Relaxed structures from a DFT study of the gas-phase oxidative addition RhCp + SiH2Cl2 → RhH(SiHCl2)Cp

They can include metastable forms and fragments. Learned potentials proposed many of the starting structures.

A free molecule (5 C, 2 Cl, 7 H, 1 Rh and 1 Si atoms, singlet), relaxed in ωB97X-D3(BJ):
16
pbc="F F F"
Rh 0.31 0.575 -0.054
C 0.917 -1.043 1.462
H 1.502 -0.857 2.362
C 1.43 -1.369 0.198
H 2.479 -1.487 -0.067
C 0.31 -1.437 -0.721
H 0.368 -1.714 -1.772
C -0.903 -1.287 0.049
H -1.919 -1.339 -0.341
C -0.529 -0.983 1.372
H -1.206 -0.764 2.197
Cl -0.051 2.91 0.792
Si -0.772 2.167 -1.095
H -0.36 3.129 -2.134
Cl -2.826 2.258 -1.131
H 1.25 1.241 -1.117

The reactants' complex (5 C, 2 Cl, 7 H, 1 Rh and 1 Si atoms, triplet), relaxed in ωB97X-D3(BJ):
16
pbc="F F F"
Rh -0.392 0.358 0.669
C 1.784 -0.621 0.283
H 2.201 -1.388 0.936
C 0.908 -0.848 -0.82
H 0.586 -1.82 -1.195
C 0.585 0.421 -1.391
H -0.043 0.586 -2.267
C 1.224 1.431 -0.613
H 1.191 2.504 -0.802
C 1.963 0.779 0.423
H 2.571 1.273 1.182
Cl -1.183 -1.36 2.24
Si -2.487 -0.586 0.622
H -3.68 -0.431 1.471
H -2.651 -1.648 -0.388
Cl -2.578 1.351 -0.352
